Relaxed structures: W(110) on LiYF4(101) (scheelite structure)

The metal film is strained to fit the substrate, and the learned potential PET-MAD placed it. DFT then relaxed the substrate's upper half and the film's two nearest planes, with the rest of the film rigid.

The interface (32 F, 8 Li, 36 W and 8 Y atoms), relaxed in r2SCAN+rVV10:
84
Lattice="2.0398 4.712 0 -10.8848 4.712 0 0 0 28.7488" pbc="T T F"
F -5.364 3.417 5.5
F 1.098 3.417 5.5
Li -3.86 4.173 6.134
Li -8.283 8.885 6.134
F -7.322 5.033 6.428
F -0.86 5.033 6.428
F -2.581 2.977 6.702
F -7.004 7.689 6.702
Y -6.797 3.004 7.017
Y -0.335 3.004 7.017
F -9.95 5.803 6.956
F -3.488 5.803 6.956
F -4.878 3.411 8.118
Y -8.002 6.232 8.127
Y -1.54 6.232 8.127
F -9.301 8.123 8.118
F -1.309 1.492 8.408
F -5.731 6.204 8.408
F -7.466 4.167 8.845
F -1.004 4.167 8.845
Li -0.343 0.148 9.305
Li -4.766 4.861 9.305
F -9.607 5.721 9.685
F -3.144 5.721 9.685
F -3.169 2.555 10.103
F -7.568 7.314 10.092
Li -1.55 3.424 10.463
Li -5.902 8.102 10.488
F 1.167 4.125 10.894
F -5.276 4.108 11.003
F -0.561 2.095 11.304
F -5.045 6.758 11.482
F -7.774 4.902 11.59
Y -9.16 6.746 11.595
F -1.396 4.867 11.693
Y -2.742 6.749 11.664
Y 0.559 5.346 12.687
F -2.814 2.48 12.78
F -10.155 5.227 12.893
Y -5.99 5.236 12.901
F -7.373 7.019 12.937
F -3.698 5.249 13.019
F 0.962 3.267 13.285
F -5.453 3.217 13.444
Li -2.51 4.051 13.712
Li -7.483 8.545 13.88
F -7.806 4.373 14.239
F -0.897 4.981 14.297
W -8.032 4.165 16.334
W -0.469 5.153 16.373
W -0.146 2.538 16.523
W -5.393 3.62 16.5
W -3.129 5.689 16.548
W -8.352 6.788 16.533
W -2.792 3.049 16.59
W -10.723 4.665 16.571
W -5.716 6.259 16.557
W -3.943 2.03 18.739
W 1.027 3.622 18.735
W -1.6 4.134 18.736
W -6.902 5.183 18.725
W -9.529 5.699 18.731
W -4.565 7.295 18.73
W -7.197 7.804 18.743
W -1.302 1.516 18.751
W -4.256 4.662 18.75
W -0.133 2.566 21.02
W -2.778 3.09 21.02
W -5.424 3.613 21.02
W -8.069 4.137 21.02
W -10.715 4.66 21.02
W -0.435 5.184 21.02
W -3.081 5.707 21.02
W -5.726 6.231 21.02
W -8.372 6.754 21.02
W -1.304 1.519 23.256
W -3.949 2.042 23.256
W 1.039 3.613 23.256
W -1.607 4.137 23.256
W -4.252 4.66 23.256
W -6.898 5.184 23.256
W -9.543 5.707 23.256
W -4.555 7.278 23.256
W -7.201 7.802 23.256

The substrate's slab alone (32 F, 8 Li and 8 Y atoms), relaxed in r2SCAN+rVV10:
48
Lattice="2.0398 4.712 0 -10.8848 4.712 0 0 0 28.7488" pbc="T T F"
F -5.364 3.417 5.5
F 1.098 3.417 5.5
Li -3.86 4.173 6.134
Li -8.283 8.885 6.134
F -7.322 5.033 6.428
F -0.86 5.033 6.428
F -2.581 2.977 6.702
F -7.004 7.689 6.702
Y -6.797 3.004 7.017
Y -0.335 3.004 7.017
F -9.95 5.803 6.956
F -3.488 5.803 6.956
F -4.878 3.411 8.118
Y -8.002 6.232 8.127
Y -1.54 6.232 8.127
F -9.301 8.123 8.118
F -1.309 1.492 8.408
F -5.731 6.204 8.408
F -7.466 4.167 8.845
F -1.004 4.167 8.845
Li -0.343 0.148 9.305
Li -4.766 4.861 9.305
F -9.607 5.721 9.685
F -3.144 5.721 9.685
F -3.151 2.55 10.101
F -7.574 7.269 10.102
Li -1.505 3.361 10.457
Li -5.929 8.08 10.457
F -5.285 4.093 10.925
F 1.17 4.089 10.92
F -0.562 2.037 11.364
F -4.987 6.762 11.377
F -1.42 4.838 11.648
F -7.868 4.854 11.626
Y -9.171 6.738 11.653
Y -2.709 6.739 11.654
F -2.803 2.444 12.823
Y -5.966 5.243 12.755
Y 0.498 5.242 12.752
F -7.232 7.159 12.843
F -10.175 5.268 13.069
F -3.715 5.281 13.073
F 1.009 3.215 13.34
F -5.42 3.226 13.355
Li -2.449 4.075 13.641
Li -8.912 4.071 13.691
F -7.398 4.819 14.263
F -0.931 4.83 14.273

The substrate's slab alone (32 F, 8 Li and 8 Y atoms), relaxed in r2SCAN+rVV10:
48
Lattice="2.0398 4.712 0 -10.8848 4.712 0 0 0 28.7488" pbc="T T F"
F -5.364 3.417 5.5
F 1.098 3.417 5.5
Li -3.86 4.173 6.134
Li -8.283 8.885 6.134
F -7.322 5.033 6.428
F -0.86 5.033 6.428
F -2.581 2.977 6.702
F -7.004 7.689 6.702
Y -6.797 3.004 7.017
Y -0.335 3.004 7.017
F -9.95 5.803 6.956
F -3.488 5.803 6.956
F -4.878 3.411 8.118
Y -8.002 6.232 8.127
Y -1.54 6.232 8.127
F -9.301 8.123 8.118
F -1.309 1.492 8.408
F -5.731 6.204 8.408
F -7.466 4.167 8.845
F -1.004 4.167 8.845
Li -0.343 0.148 9.305
Li -4.766 4.861 9.305
F -9.607 5.721 9.685
F -3.144 5.721 9.685
F -3.16 2.569 10.095
F -7.582 7.281 10.095
Li -1.521 3.389 10.461
Li -5.943 8.101 10.461
F -5.297 4.117 10.921
F 1.165 4.117 10.921
F -0.57 2.071 11.363
F -4.992 6.783 11.363
F -7.889 4.866 11.645
F -1.427 4.866 11.645
Y -9.182 6.764 11.648
Y -2.72 6.764 11.648
F -2.813 2.478 12.818
Y -5.972 5.274 12.751
Y 0.491 5.274 12.751
F -7.235 7.189 12.818
F -10.186 5.306 13.068
F -3.723 5.306 13.068
F -5.445 3.25 13.345
F 1.017 3.25 13.345
Li -8.909 4.109 13.632
Li -2.446 4.109 13.632
F -7.407 4.864 14.266
F -0.945 4.864 14.266

The strained film alone (36 W atoms), relaxed in r2SCAN+rVV10:
36
Lattice="2.0398 4.712 0 -10.8848 4.712 0 0 0 28.7488" pbc="T T F"
W 0.291 1.908 16.305
W -2.355 2.432 16.305
W -5 2.955 16.305
W -7.646 3.479 16.305
W -0.012 4.526 16.305
W -2.658 5.05 16.305
W -5.303 5.573 16.305
W -7.949 6.097 16.305
W -8.252 8.715 16.305
W -0.881 0.86 18.522
W -1.184 3.478 18.522
W -3.83 4.002 18.522
W -6.475 4.525 18.522
W -9.121 5.049 18.522
W -1.487 6.096 18.522
W -4.133 6.62 18.522
W -6.778 7.143 18.522
W -9.423 7.667 18.522
W 0.289 1.907 20.81
W -2.356 2.43 20.81
W -5.002 2.954 20.81
W -7.647 3.477 20.81
W -0.013 4.524 20.81
W -2.659 5.048 20.81
W -5.304 5.571 20.81
W -7.95 6.095 20.81
W -8.253 8.713 20.81
W -0.882 0.86 23.045
W -1.185 3.477 23.045
W -3.83 4.001 23.045
W -6.476 4.524 23.045
W -9.121 5.048 23.045
W -1.487 6.095 23.045
W -4.133 6.619 23.045
W -6.778 7.142 23.045
W -9.424 7.666 23.045
